Relaxed structures from a DFT study of a Si dangling bond (backed by three Si, a centre of the Pb family) near the interface of SiO2 on Si(110) (model 2)

They can include metastable forms and reference structures, such as a clean host or a free molecule. Learned potentials proposed many of the starting structures, and made any amorphous part.

A periodic cell (H3O73Si153, charge -1), relaxed in r2SCAN:
229
Lattice="10.8886 0 0 0 11.5491 0 0.126 0.4346 30.8014" pbc="T T T"
Si 4.117 6.402 0.445
O 0.689 4.409 0.503
O 9.369 5.922 0.455
O 9.484 10.451 0.472
O 5.799 0.305 0.819
O 5.593 7.023 0.77
O 7.451 8.915 1.14
Si 1.351 0.089 1.674
Si 2.691 2.085 1.651
Si 8.174 2.27 1.739
Si 8.432 10.108 1.687
Si 6.79 4.108 1.775
Si 8.361 5.887 1.779
Si 6.758 7.573 1.771
Si 1.056 7.796 1.777
Si 1.512 4.129 1.895
Si 2.525 9.601 1.917
Si 6.94 0.327 2.003
Si 2.675 6.129 2.2
Si 4.105 2.099 3.618
Si 0.033 0.17 3.652
Si 9.586 2.131 3.661
Si 5.448 4.056 3.725
Si 4.13 9.792 3.672
Si 9.572 9.771 3.74
Si 5.49 0.189 3.829
Si 0.078 4.029 3.773
Si 9.571 5.922 3.796
Si 10.902 7.842 3.827
Si 5.542 7.892 3.797
Si 4.154 5.999 3.954
Si 1.405 0.181 5.592
Si 2.778 2.099 5.602
Si 8.217 2.11 5.617
Si 2.781 9.8 5.627
Si 6.84 0.198 5.735
Si 1.428 4.023 5.701
Si 6.818 4.005 5.657
Si 8.173 5.927 5.676
Si 1.395 7.883 5.713
Si 6.876 7.897 5.708
Si 8.208 9.834 5.664
Si 2.76 5.964 5.81
Si 0.059 0.188 7.546
Si 5.479 0.185 7.641
Si 4.109 2.098 7.575
Si 9.574 2.106 7.557
Si 0.049 4.027 7.612
Si 5.476 4.015 7.606
Si 9.568 5.949 7.584
Si 0.038 7.886 7.618
Si 5.488 7.888 7.614
Si 4.115 9.81 7.583
Si 9.577 9.819 7.586
Si 4.135 5.954 7.69
Si 1.396 0.185 9.493
Si 6.849 0.183 9.548
Si 2.757 2.109 9.518
Si 8.216 2.105 9.495
Si 6.848 4.021 9.53
Si 8.211 5.948 9.51
Si 1.394 7.881 9.536
Si 6.855 7.882 9.526
Si 2.757 9.808 9.515
Si 8.215 9.811 9.517
Si 1.398 4.032 9.552
Si 2.761 5.957 9.592
Si 10.922 0.187 11.419
Si 9.566 2.116 11.427
Si 9.561 5.95 11.443
Si 5.482 7.879 11.442
Si 10.927 7.875 11.446
Si 4.123 9.807 11.444
Si 9.566 9.803 11.449
Si 5.483 0.186 11.462
Si 4.125 2.109 11.454
Si 0.05 4.029 11.489
Si 5.492 4.03 11.475
Si 4.127 5.947 11.505
Si 8.201 2.132 13.345
Si 1.42 7.855 13.343
Si 1.41 11.731 13.328
Si 6.85 0.205 13.375
Si 2.792 2.09 13.407
Si 1.415 4.01 13.435
Si 6.825 4.046 13.431
Si 2.779 5.932 13.441
Si 8.198 5.967 13.363
Si 6.813 7.887 13.373
Si 2.757 9.803 13.368
Si 8.18 9.812 13.363
Si 0.062 7.889 15.234
Si 9.581 9.79 15.249
Si 10.927 11.732 15.229
Si 9.551 2.109 15.26
Si 9.581 5.934 15.262
Si 5.421 7.899 15.284
Si 4.107 9.872 15.304
Si 5.543 11.707 15.325
Si 4.138 2.091 15.369
Si 5.474 4.024 15.405
Si 10.936 4.014 15.368
Si 4.074 5.948 15.423
Si 8.156 5.846 17.125
Si 6.838 7.795 17.138
Si 1.47 8.09 17.099
Si 1.305 0.346 17.2
Si 8.19 1.995 17.179
Si 6.961 11.569 17.229
Si 2.74 2.192 17.292
Si 2.642 6.046 17.344
Si 8.38 9.598 17.259
Si 2.818 9.993 17.283
Si 6.772 3.926 17.4
Si 1.307 4.085 17.398
O 0.113 0.597 18.343
O 9.513 9.302 18.464
Si 9.83 1.653 18.819
Si 10.908 8.488 18.837
Si 9.413 5.81 19.076
Si 5.504 7.779 19.066
Si 5.604 11.814 19.119
O 10.613 6.938 19.229
Si 4.322 9.824 19.168
Si 4.005 1.98 19.282
Si 10.674 3.788 19.271
Si 3.953 6.003 19.299
Si 5.302 4.042 19.387
O 0.859 9.225 20.031
O 9.206 0.985 20.189
O 6.625 7.598 20.26
O 6.586 0.629 20.405
H 3.524 9.789 20.42
Si 7.974 6.769 20.64
O 7.792 3.015 20.937
O 1.53 11.657 20.881
Si 7.875 1.397 21.015
Si 2.653 1.27 21.176
O 8.966 7.925 21.207
Si 6.708 4.157 21.334
Si 0.986 10.192 21.335
Si 0.702 3.746 21.437
O 1.414 5.199 21.445
Si 2.852 5.931 21.433
O 1.817 2.581 21.626
O 7.47 5.573 21.63
O 10.372 10.142 21.955
O 2.567 7.319 22.189
Si 9.115 9.157 22.237
O 3.833 5.016 22.337
O 7.745 10.021 22.267
O 3.621 0.775 22.383
O 2.055 9.752 22.481
O 7.921 1.041 22.579
O 10.59 3.638 22.743
O 6.028 3.812 22.784
Si 2.81 8.535 23.218
Si 7.369 11.239 23.277
O 4.439 8.601 23.428
Si 4.932 4.777 23.494
O 5.779 11.276 23.526
O 9.306 8.43 23.645
Si 4.415 0.575 23.789
O 5.556 6.204 23.917
H 4.786 1.864 24.347
Si 10.954 3.433 24.318
O 1.682 3.549 24.409
Si 5.346 7.712 24.468
O 8.217 11.095 24.63
O 2.19 8.353 24.72
O 6.812 8.356 24.676
O 4.253 4.043 24.77
O 10.545 1.962 24.869
Si 8.403 8.055 24.919
O 3.473 11.338 24.879
O 2.528 5.9 25.16
O 8.632 6.497 25.197
Si 2.753 4.323 25.329
O 10.268 4.511 25.319
Si 2.829 7.335 25.828
O 4.444 7.626 25.84
O 9.031 9.009 26.069
Si 8.673 10.584 26.093
Si 9.661 5.739 26.177
Si 10.242 1.574 26.425
Si 3.328 11.447 26.501
O 10.852 6.723 26.627
O 9.912 11.529 26.557
O 8.912 2.375 26.842
O 3.145 1.445 26.921
O 2.502 3.924 26.869
O 2.01 10.644 27.015
O 7.38 10.591 27.032
O 6.438 1.467 27.095
O 4.741 10.947 27.143
O 6.791 3.94 27.222
O 0.618 2.054 27.333
O 6.596 6.661 27.27
H 5.68 6.918 27.401
O 2.303 7.335 27.353
O 8.845 5.41 27.534
Si 2.155 2.518 27.607
Si 7.513 2.55 27.626
Si 6.197 11.5 27.59
Si 7.261 5.338 27.894
Si 0.758 7.282 27.921
O 0.451 8.834 28.245
Si 1.349 10.168 28.442
O 7.897 2.47 29.212
O 2.502 2.74 29.172
O 0.388 6.349 29.194
O 0.406 11.214 29.223
O 6.443 11.525 29.171
O 2.631 10.012 29.371
O 6.933 5.177 29.474
O 9.742 4.211 29.807
O 4.023 0.821 29.914
O 5.132 3.139 29.946
O 10.261 1.698 30.201
Si 3.7 2.386 30.242
O 3.526 7.875 30.24
Si 9.093 2.802 30.289
Si 5.354 11.544 30.337
O 4.488 5.487 30.392
Si 10.558 5.489 30.383
Si 5.804 4.54 30.47
Si 3.454 9.453 30.624
O 4.978 10.006 30.552
Si 10.821 11.801 30.666

A periodic cell (H3O73Si153, net moment 1 μB), relaxed in r2SCAN:
229
Lattice="10.8886 0 0 0 11.5491 0 0.126 0.4346 30.8014" pbc="T T T"
Si 4.129 6.379 0.434
O 0.713 4.439 0.505
O 9.415 5.954 0.488
O 9.508 10.42 0.486
O 5.758 0.257 0.84
O 5.582 7.037 0.76
O 7.446 8.913 1.136
Si 1.316 0.115 1.681
Si 2.698 2.069 1.653
Si 8.156 2.264 1.727
Si 8.421 10.11 1.68
Si 6.778 4.104 1.762
Si 8.354 5.881 1.77
Si 6.755 7.569 1.762
Si 1.481 4.078 1.905
Si 2.591 9.697 1.898
Si 6.925 0.322 1.994
Si 2.771 5.983 2.23
Si 1.323 7.793 2.157
Si 4.1 2.089 3.63
Si 0.022 0.171 3.672
Si 9.556 2.117 3.664
Si 5.471 4.029 3.738
Si 4.15 9.788 3.703
Si 9.534 9.795 3.75
Si 5.502 0.189 3.841
Si 0.061 4.005 3.787
Si 9.526 5.875 3.804
Si 5.553 7.882 3.798
Si 10.793 7.83 3.926
Si 4.2 5.974 4.017
Si 1.396 0.176 5.609
Si 2.777 2.089 5.616
Si 8.215 2.095 5.638
Si 2.771 9.796 5.639
Si 1.415 4.005 5.714
Si 6.816 3.983 5.683
Si 8.157 5.912 5.702
Si 1.396 7.873 5.745
Si 6.867 7.888 5.725
Si 8.194 9.827 5.691
Si 6.83 0.191 5.76
Si 2.749 5.945 5.828
Si 0.055 0.176 7.566
Si 4.098 2.087 7.594
Si 9.57 2.092 7.576
Si 0.042 4.014 7.629
Si 5.465 4.003 7.624
Si 9.561 5.935 7.603
Si 5.477 7.876 7.629
Si 10.915 7.874 7.645
Si 4.107 9.798 7.599
Si 9.57 9.81 7.606
Si 5.467 0.175 7.661
Si 4.124 5.942 7.711
Si 1.39 0.173 9.512
Si 2.749 2.098 9.537
Si 8.207 2.093 9.511
Si 6.839 4.01 9.547
Si 8.201 5.936 9.527
Si 6.847 7.871 9.541
Si 2.75 9.797 9.532
Si 8.206 9.8 9.535
Si 6.841 0.172 9.565
Si 1.39 4.021 9.57
Si 2.753 5.943 9.613
Si 1.392 7.869 9.556
Si 10.914 0.175 11.435
Si 9.558 2.105 11.442
Si 5.476 0.175 11.479
Si 4.118 2.098 11.471
Si 5.485 4.018 11.492
Si 10.93 4.017 11.505
Si 4.122 5.936 11.523
Si 9.554 5.938 11.458
Si 5.475 7.867 11.457
Si 10.918 7.863 11.462
Si 4.118 9.795 11.459
Si 9.559 9.792 11.465
Si 1.405 11.72 13.342
Si 6.844 0.193 13.39
Si 2.785 2.079 13.422
Si 8.194 2.12 13.36
Si 1.409 3.998 13.449
Si 6.82 4.034 13.447
Si 8.19 5.955 13.378
Si 1.415 7.844 13.356
Si 6.807 7.875 13.388
Si 2.751 9.792 13.382
Si 8.173 9.8 13.378
Si 2.772 5.921 13.456
Si 10.944 7.877 15.247
Si 10.922 11.721 15.241
Si 9.546 2.098 15.272
Si 9.577 5.923 15.275
Si 5.415 7.888 15.297
Si 9.577 9.779 15.261
Si 4.103 9.862 15.316
Si 5.537 11.696 15.339
Si 4.134 2.08 15.382
Si 5.468 4.013 15.419
Si 10.93 4.003 15.381
Si 4.07 5.938 15.438
Si 8.151 5.836 17.137
Si 6.834 7.785 17.15
Si 1.467 8.08 17.11
Si 1.303 0.335 17.212
Si 8.185 1.985 17.19
Si 6.957 11.56 17.242
Si 2.736 2.183 17.304
Si 8.374 9.588 17.271
Si 2.814 9.982 17.295
Si 6.768 3.916 17.412
Si 1.304 4.076 17.409
Si 2.637 6.037 17.358
O 0.109 0.586 18.349
O 9.508 9.293 18.474
Si 9.828 1.643 18.828
Si 10.903 8.48 18.848
Si 9.41 5.802 19.087
Si 5.501 7.771 19.078
Si 5.601 11.805 19.133
O 10.61 6.93 19.237
Si 4.319 9.815 19.18
Si 4.003 1.973 19.291
Si 10.67 3.779 19.279
Si 3.952 5.995 19.31
Si 5.3 4.033 19.398
O 0.857 9.218 20.039
O 9.203 0.974 20.196
O 6.624 7.591 20.271
O 6.583 0.621 20.418
H 3.518 9.779 20.43
Si 7.972 6.761 20.652
O 7.792 3.006 20.945
O 1.528 11.651 20.887
Si 7.875 1.389 21.024
Si 2.649 1.265 21.182
O 8.965 7.915 21.22
Si 6.708 4.148 21.343
Si 0.983 10.187 21.342
Si 0.701 3.741 21.441
Si 2.85 5.924 21.443
O 1.411 5.196 21.45
O 1.815 2.575 21.635
O 7.468 5.565 21.64
O 10.37 10.137 21.963
O 2.571 7.309 22.206
Si 9.116 9.15 22.245
O 3.825 5.002 22.349
O 7.744 10.01 22.281
O 3.619 0.769 22.388
O 2.053 9.746 22.489
O 7.925 1.033 22.589
O 10.59 3.635 22.748
O 6.026 3.802 22.793
Si 2.81 8.533 23.225
Si 7.369 11.232 23.284
O 4.44 8.602 23.439
Si 4.931 4.769 23.499
O 5.781 11.273 23.536
O 9.312 8.426 23.657
Si 4.418 0.576 23.789
O 5.556 6.199 23.916
H 4.786 1.866 24.348
Si 10.956 3.424 24.319
O 1.683 3.542 24.419
Si 5.349 7.707 24.465
O 8.212 11.09 24.644
O 6.814 8.347 24.686
O 2.199 8.355 24.733
O 4.255 4.047 24.785
O 10.551 1.95 24.868
Si 8.405 8.047 24.925
O 3.479 11.34 24.887
O 2.518 5.898 25.179
O 8.633 6.489 25.203
Si 2.753 4.32 25.336
O 10.267 4.494 25.329
Si 2.833 7.333 25.835
O 4.453 7.606 25.849
O 9.028 8.999 26.082
Si 8.675 10.574 26.099
Si 9.662 5.727 26.177
Si 10.242 1.564 26.419
Si 3.334 11.447 26.503
O 10.855 6.708 26.633
O 9.918 11.519 26.564
O 8.91 2.365 26.835
O 3.146 1.439 26.939
O 2.5 3.92 26.879
O 2.012 10.643 27.015
O 6.43 1.47 27.087
O 7.39 10.594 27.054
O 6.786 3.945 27.207
O 4.741 10.944 27.161
O 0.612 2.047 27.339
O 6.606 6.676 27.291
H 5.666 6.881 27.257
O 2.303 7.35 27.363
O 8.851 5.402 27.544
Si 2.148 2.514 27.606
Si 7.509 2.554 27.605
Si 6.201 11.503 27.588
Si 7.262 5.339 27.882
Si 0.755 7.286 27.914
O 0.429 8.836 28.24
Si 1.329 10.168 28.423
O 7.891 2.485 29.198
O 2.486 2.733 29.18
O 0.394 6.372 29.21
O 0.398 11.216 29.221
O 6.444 11.553 29.174
O 2.591 9.989 29.38
O 6.945 5.157 29.47
O 9.74 4.221 29.837
O 4.001 0.801 29.924
O 5.122 3.122 29.952
O 10.237 1.695 30.207
Si 3.687 2.372 30.235
Si 9.075 2.807 30.281
O 4.497 5.491 30.349
O 3.454 7.858 30.305
Si 5.344 11.532 30.322
Si 5.804 4.527 30.447
Si 10.566 5.498 30.385
O 4.976 9.98 30.495
Si 3.453 9.45 30.602
Si 10.809 11.803 30.655

A periodic cell (H3O73Si153, charge +1), relaxed in r2SCAN:
229
Lattice="10.8886 0 0 0 11.5491 0 0.126 0.4346 30.8014" pbc="T T T"
O 0.733 4.477 0.51
O 9.435 5.973 0.494
Si 4.127 6.372 0.451
O 9.522 10.409 0.486
O 5.729 0.248 0.847
O 5.57 7.046 0.764
O 7.443 8.914 1.127
Si 2.702 2.067 1.646
Si 1.298 0.13 1.687
Si 8.16 2.265 1.714
Si 6.78 4.098 1.745
Si 8.411 10.12 1.659
Si 8.35 5.878 1.751
Si 6.757 7.57 1.754
Si 1.457 4.056 1.91
Si 2.612 9.738 1.926
Si 6.919 0.332 1.973
Si 2.812 5.914 2.271
Si 1.541 7.809 2.536
Si 4.1 2.091 3.626
Si 0.023 0.182 3.68
Si 9.539 2.112 3.665
Si 5.496 4.011 3.732
Si 4.193 9.801 3.727
Si 9.503 9.835 3.748
Si 5.525 0.209 3.838
Si 0.055 3.989 3.794
Si 9.492 5.831 3.8
Si 5.575 7.883 3.799
Si 10.681 7.826 3.921
Si 4.252 5.961 4.057
Si 1.398 0.182 5.612
Si 2.787 2.088 5.618
Si 8.22 2.093 5.648
Si 2.791 9.815 5.639
Si 1.415 3.997 5.716
Si 6.815 3.975 5.693
Si 8.148 5.904 5.711
Si 1.44 7.874 5.697
Si 6.873 7.889 5.735
Si 8.186 9.835 5.701
Si 6.829 0.199 5.771
Si 2.76 5.928 5.83
Si 0.063 0.178 7.57
Si 4.098 2.087 7.6
Si 9.575 2.092 7.583
Si 0.048 4.011 7.635
Si 5.465 3.999 7.629
Si 9.565 5.928 7.598
Si 5.478 7.875 7.633
Si 10.909 7.874 7.606
Si 4.113 9.8 7.609
Si 9.575 9.817 7.602
Si 5.468 0.179 7.668
Si 4.129 5.941 7.721
Si 1.394 0.176 9.517
Si 2.751 2.099 9.543
Si 8.212 2.094 9.514
Si 6.845 4.011 9.546
Si 8.206 5.939 9.526
Si 1.401 7.868 9.527
Si 6.85 7.871 9.543
Si 2.751 9.8 9.534
Si 8.21 9.798 9.535
Si 6.848 0.172 9.567
Si 1.393 4.02 9.575
Si 2.755 5.942 9.617
Si 10.915 0.177 11.437
Si 9.561 2.106 11.445
Si 10.916 7.864 11.441
Si 5.48 0.175 11.479
Si 4.125 2.1 11.472
Si 5.49 4.021 11.491
Si 10.931 4.018 11.508
Si 4.127 5.938 11.525
Si 9.556 5.939 11.456
Si 5.478 7.869 11.458
Si 4.122 9.796 11.461
Si 9.562 9.794 11.463
Si 1.42 7.846 13.34
Si 1.408 11.722 13.341
Si 6.847 0.194 13.39
Si 2.789 2.08 13.422
Si 8.194 2.122 13.361
Si 1.412 4 13.449
Si 6.822 4.037 13.447
Si 8.192 5.957 13.376
Si 6.811 7.877 13.388
Si 2.752 9.794 13.38
Si 8.175 9.801 13.376
Si 2.774 5.922 13.455
Si 10.945 7.879 15.234
Si 10.924 11.723 15.238
Si 9.548 2.099 15.271
Si 9.58 5.924 15.272
Si 5.415 7.889 15.295
Si 9.58 9.781 15.256
Si 4.104 9.862 15.315
Si 5.537 11.697 15.338
Si 4.136 2.081 15.382
Si 5.469 4.015 15.418
Si 10.931 4.004 15.379
Si 4.071 5.939 15.436
Si 8.151 5.838 17.132
Si 6.835 7.786 17.146
Si 1.467 8.081 17.1
Si 1.305 0.337 17.209
Si 8.185 1.986 17.187
Si 6.957 11.562 17.24
Si 2.737 2.184 17.303
Si 8.373 9.59 17.265
Si 2.814 9.982 17.293
Si 6.769 3.918 17.409
Si 1.305 4.076 17.407
Si 2.636 6.038 17.354
O 0.108 0.586 18.342
O 9.508 9.296 18.465
Si 9.829 1.642 18.825
Si 10.902 8.484 18.84
Si 9.412 5.804 19.081
Si 5.5 7.771 19.075
Si 5.6 11.807 19.133
O 10.612 6.932 19.227
Si 4.32 9.816 19.178
Si 4.004 1.976 19.292
Si 10.668 3.78 19.273
Si 3.951 5.996 19.305
Si 5.3 4.036 19.395
O 0.856 9.223 20.028
O 9.203 0.972 20.191
O 6.622 7.589 20.266
O 6.585 0.619 20.415
H 3.515 9.78 20.425
Si 7.972 6.761 20.647
O 7.794 3.005 20.941
O 1.525 11.655 20.88
Si 7.877 1.387 21.021
Si 2.644 1.27 21.181
O 8.965 7.918 21.211
Si 6.712 4.148 21.338
Si 0.981 10.191 21.333
Si 0.697 3.746 21.436
O 1.404 5.201 21.441
Si 2.846 5.925 21.436
O 1.81 2.58 21.632
O 7.472 5.564 21.636
O 10.369 10.137 21.957
O 2.573 7.309 22.203
Si 9.116 9.149 22.239
O 3.817 4.997 22.34
O 7.744 10.008 22.284
O 3.61 0.774 22.39
O 2.051 9.749 22.48
O 7.929 1.031 22.586
O 10.585 3.642 22.743
O 6.024 3.802 22.786
Si 2.809 8.538 23.215
Si 7.367 11.233 23.281
O 4.438 8.611 23.433
Si 4.927 4.77 23.487
O 5.777 11.277 23.527
O 9.312 8.421 23.65
Si 4.417 0.58 23.785
O 5.552 6.202 23.899
Si 10.949 3.425 24.312
H 4.783 1.868 24.35
O 1.677 3.541 24.42
Si 5.347 7.708 24.449
O 6.811 8.346 24.681
O 2.2 8.36 24.726
O 8.196 11.093 24.651
O 4.252 4.055 24.779
O 10.543 1.949 24.858
Si 8.402 8.044 24.915
O 3.485 11.339 24.89
O 2.504 5.898 25.183
O 8.625 6.485 25.202
Si 2.75 4.322 25.328
O 10.259 4.487 25.332
Si 2.831 7.335 25.824
O 4.455 7.596 25.839
O 9.025 8.994 26.075
Si 8.677 10.57 26.095
Si 9.653 5.722 26.173
Si 10.242 1.558 26.406
Si 3.345 11.442 26.503
O 10.848 6.701 26.631
O 9.926 11.512 26.554
O 8.91 2.354 26.839
O 2.506 3.915 26.874
O 3.153 1.43 26.954
O 2.028 10.633 27.027
O 6.425 1.463 27.109
O 7.41 10.595 27.076
O 6.78 3.939 27.205
H 5.652 6.86 27.154
O 4.747 10.932 27.169
O 0.611 2.042 27.329
O 6.589 6.677 27.292
O 2.299 7.367 27.356
O 8.842 5.402 27.546
Si 2.145 2.511 27.593
Si 7.508 2.551 27.601
Si 6.207 11.491 27.596
Si 7.25 5.341 27.868
Si 0.75 7.293 27.898
O 0.411 8.84 28.232
Si 1.315 10.168 28.414
O 7.893 2.493 29.2
O 2.472 2.734 29.176
O 0.402 6.389 29.211
O 0.388 11.226 29.207
O 6.431 11.529 29.19
O 2.543 9.975 29.418
O 6.927 5.16 29.461
O 9.751 4.23 29.848
O 3.978 0.792 29.929
O 5.112 3.114 29.945
O 10.241 1.703 30.219
Si 3.673 2.369 30.218
Si 9.079 2.815 30.273
Si 5.321 11.523 30.324
Si 5.798 4.517 30.435
O 4.48 5.476 30.383
Si 10.577 5.513 30.377
O 3.404 7.838 30.355
O 4.937 9.974 30.522
Si 3.422 9.432 30.616
Si 10.808 11.805 30.642

A periodic cell (H3O73Si153, charge +1), relaxed in HSE06:
229
Lattice="10.8886 0 0 0 11.5491 0 0.126 0.4346 30.8014" pbc="T T T"
O 0.747 4.513 0.537
O 9.434 5.968 0.501
Si 4.139 6.384 0.482
O 9.537 10.397 0.507
O 5.763 0.262 0.843
O 5.58 7.052 0.792
O 7.459 8.913 1.164
Si 1.3 0.131 1.703
Si 2.701 2.069 1.651
Si 8.17 2.272 1.73
Si 8.425 10.121 1.678
Si 6.787 4.101 1.758
Si 8.356 5.875 1.759
Si 6.769 7.57 1.779
Si 1.466 4.065 1.928
Si 6.937 0.337 1.982
Si 2.621 9.749 1.972
Si 2.833 5.91 2.306
Si 1.576 7.813 2.618
Si 4.105 2.093 3.628
Si 0.031 0.19 3.694
Si 9.547 2.118 3.678
Si 5.51 4.005 3.745
Si 4.212 9.807 3.745
Si 5.537 0.216 3.84
Si 0.065 3.991 3.809
Si 9.497 5.824 3.808
Si 5.585 7.882 3.817
Si 9.513 9.846 3.763
Si 10.668 7.826 3.93
Si 4.275 5.955 4.081
Si 1.41 0.186 5.618
Si 2.798 2.09 5.621
Si 2.804 9.821 5.646
Si 8.232 2.094 5.657
Si 1.427 3.997 5.724
Si 6.826 3.97 5.701
Si 8.153 5.903 5.716
Si 1.459 7.875 5.689
Si 6.885 7.89 5.744
Si 8.192 9.84 5.708
Si 6.837 0.204 5.773
Si 2.773 5.926 5.841
Si 0.074 0.179 7.571
Si 4.107 2.089 7.6
Si 9.588 2.091 7.584
Si 0.058 4.011 7.636
Si 5.472 4 7.631
Si 9.577 5.928 7.593
Si 0.032 7.874 7.596
Si 5.486 7.876 7.635
Si 4.123 9.801 7.611
Si 9.587 9.818 7.598
Si 5.475 0.181 7.666
Si 4.139 5.942 7.726
Si 1.403 0.175 9.513
Si 2.758 2.099 9.537
Si 8.219 2.094 9.508
Si 6.855 4.012 9.541
Si 8.215 5.94 9.518
Si 1.409 7.868 9.517
Si 6.861 7.871 9.538
Si 2.759 9.799 9.529
Si 8.22 9.798 9.526
Si 6.858 0.172 9.559
Si 1.402 4.021 9.572
Si 2.761 5.942 9.615
Si 10.92 0.177 11.426
Si 9.568 2.107 11.433
Si 9.564 5.938 11.444
Si 5.485 7.868 11.447
Si 10.923 7.864 11.426
Si 4.13 9.794 11.45
Si 5.486 0.174 11.465
Si 4.133 2.099 11.461
Si 0.049 4.018 11.499
Si 5.496 4.021 11.48
Si 4.134 5.938 11.516
Si 9.57 9.793 11.451
Si 8.197 2.123 13.342
Si 1.425 7.844 13.322
Si 1.415 11.722 13.325
Si 6.853 0.194 13.371
Si 2.793 2.08 13.406
Si 1.419 3.998 13.435
Si 6.828 4.037 13.431
Si 2.779 5.921 13.44
Si 8.197 5.956 13.359
Si 6.817 7.875 13.373
Si 2.755 9.793 13.361
Si 8.178 9.8 13.357
Si 9.553 2.099 15.246
Si 10.949 7.877 15.211
Si 9.586 9.779 15.229
Si 10.924 11.723 15.214
Si 9.586 5.921 15.25
Si 5.415 7.888 15.271
Si 4.106 9.862 15.29
Si 5.538 11.697 15.311
Si 4.14 2.081 15.363
Si 5.47 4.014 15.395
Si 10.937 4.002 15.361
Si 4.074 5.938 15.417
Si 8.146 5.829 17.101
Si 6.84 7.781 17.115
Si 1.47 8.083 17.076
Si 1.306 0.344 17.181
Si 8.185 1.985 17.155
Si 8.375 9.587 17.231
Si 6.96 11.559 17.205
Si 2.741 2.186 17.282
Si 2.635 6.037 17.328
Si 2.813 9.986 17.261
Si 6.766 3.91 17.383
Si 1.306 4.076 17.388
O 0.115 0.609 18.312
O 9.51 9.3 18.426
Si 9.827 1.652 18.793
Si 10.897 8.486 18.809
Si 9.403 5.806 19.049
Si 5.502 7.766 19.036
Si 4.322 9.811 19.135
Si 5.601 11.799 19.094
O 10.596 6.937 19.184
Si 3.999 1.961 19.275
Si 10.662 3.788 19.25
Si 3.958 5.99 19.271
Si 5.293 4.022 19.365
O 0.845 9.218 20.004
O 9.202 0.981 20.155
O 6.618 7.584 20.228
O 6.591 0.601 20.371
H 3.519 9.776 20.382
Si 7.962 6.756 20.614
O 7.776 2.992 20.908
O 1.527 11.628 20.876
Si 7.871 1.377 20.984
Si 2.632 1.252 21.173
O 8.949 7.907 21.19
Si 6.702 4.138 21.306
Si 0.977 10.166 21.32
Si 0.694 3.742 21.414
O 1.431 5.179 21.394
Si 2.862 5.915 21.403
O 1.783 2.557 21.601
O 7.459 5.554 21.591
O 10.37 10.105 21.949
O 2.572 7.286 22.183
Si 9.108 9.13 22.225
O 3.844 5.001 22.303
O 7.745 9.998 22.274
O 3.588 0.775 22.395
O 7.92 1.018 22.546
O 2.047 9.715 22.461
O 10.593 3.67 22.73
O 6.03 3.799 22.761
Si 2.804 8.507 23.2
Si 7.356 11.23 23.253
O 4.43 8.581 23.424
Si 4.933 4.761 23.463
O 5.767 11.274 23.491
O 9.294 8.391 23.629
Si 4.41 0.571 23.778
O 5.552 6.185 23.901
H 4.785 1.856 24.344
Si 10.941 3.453 24.301
O 1.666 3.55 24.416
Si 5.341 7.691 24.444
O 8.171 11.106 24.631
O 4.245 4.036 24.74
O 2.199 8.332 24.711
O 6.799 8.335 24.677
O 10.524 1.982 24.846
Si 8.391 8.047 24.905
O 3.494 11.33 24.895
O 2.517 5.883 25.19
O 8.612 6.497 25.223
Si 2.757 4.308 25.315
O 10.252 4.514 25.32
Si 2.831 7.323 25.82
O 4.452 7.586 25.835
O 9.022 9.015 26.041
Si 8.677 10.589 26.066
Si 9.644 5.732 26.182
Si 10.244 1.573 26.39
Si 3.36 11.427 26.508
O 9.93 11.527 26.51
O 10.837 6.706 26.65
O 8.917 2.357 26.852
O 2.534 3.891 26.858
O 3.156 1.409 26.958
O 6.436 1.465 27.146
O 2.059 10.611 27.058
O 7.432 10.614 27.072
O 6.785 3.934 27.227
H 5.645 6.843 27.15
O 4.768 10.93 27.162
O 0.621 2.042 27.308
O 6.576 6.672 27.325
O 2.295 7.357 27.347
Si 2.156 2.498 27.585
Si 7.522 2.552 27.622
O 8.836 5.4 27.552
Si 6.22 11.486 27.604
Si 7.247 5.338 27.884
Si 0.754 7.289 27.908
O 0.431 8.834 28.256
Si 1.328 10.163 28.44
O 7.915 2.495 29.216
O 2.482 2.725 29.166
O 0.408 6.387 29.221
O 0.386 11.222 29.215
O 6.432 11.491 29.197
O 6.931 5.157 29.478
O 2.532 9.986 29.475
O 3.999 0.803 29.944
O 9.782 4.221 29.873
O 5.104 3.135 29.968
Si 3.675 2.375 30.222
O 10.247 1.693 30.253
Si 9.096 2.815 30.292
Si 5.333 11.526 30.339
O 4.49 5.495 30.41
Si 10.588 5.518 30.393
O 3.407 7.851 30.4
Si 5.8 4.53 30.453
O 4.929 9.99 30.573
Si 3.42 9.442 30.661
Si 10.814 11.793 30.655
